Pt5InGa (P4/mmm)

This crystal was built from Pt5InGe (P4/mmm; itself a constructed crystal) by replacing Ge by Ga.

The geometry is from r2SCAN (our DFT code, 500 eV cutoff) under symmetry constraints. Single-point runs followed with the hybrid HSE06 (our DFT code). Values from PBEsol (our DFT code) follow a separate relaxation.

Computing times, on virtual CPUs of a shared AMD EPYC server
Method | k-points | One run
r2SCAN (our DFT code) | 10×10×6 | 77 s on 1 CPU
PBEsol (our DFT code) | 10×10×6 | 50 s on 1 CPU
TM (VASP) | 10×10×6 | not given
SCAN (GPAW) | 10×10×6 | not given
HSE06 (our DFT code) | 8×8×5 | 46 s on 6 CPUs
One run is the wall time to compute the 7-atom cell from scratch, at fixed geometry with those k-points, plus any analysis of its bands, orbitals and charges, which differs between methods.

The resistivity is only the part that phonons cause in a perfect, ordered crystal, by the Boltzmann equation with harmonic phonons and no thermal expansion. In tests, half of 74 compounds measured 1.1 to 2 times r2SCAN's value, or 1.2 to 2.1 times PBEsol's, in part from their defects. A quarter measured more, carbides often several times as much, and a few about a third less than was computed. Spin-orbit coupling is left out, and can matter with Pt: in tests with Ta, W, Re, Ir and Pt, leaving it out put the resistivity 4 to 36% low. The mean over directions is the inverse of the mean conductivity, and is near a polycrystal's value. HSE06 tends to make a metal's bands too wide and its moments too large, so a GGA is often nearer to measurement. The density of states is a broadened average over interpolated bands, and can be 20% or more from the value at the Fermi level itself.

Tetragonal, P4/mmm (No. 123), with a = 3.983 Å, c = 7.228 Å
Ga 1b (0, 0, 1/2)
In 1c (1/2, 1/2, 0)
Pt 1a (0, 0, 0), 4i (0, 1/2, 0.284)

Property | r2SCAN | HSE06 | PBEsol
Formation energy (eV/atom) | −0.430 | n/a | −0.354
Volume per atom (Å³) | 16.38 | n/a | 16.14
Resistivity from phonons at 300 K (mean over directions), in μΩ cm | 18.9 | n/a | 20.5
Bulk modulus (GPa) | n/a | n/a | 207
Density of states at E_F (states/eV per atom) | 0.64 | 0.48 | 0.71
Shear modulus (GPa) | n/a | n/a | 64

It has no band gap in r2SCAN, and the states at the Fermi level are mainly Pt d. It has none in HSE06 either.

At 0 K, r2SCAN finds no imaginary vibration in a supercell of 126 atoms.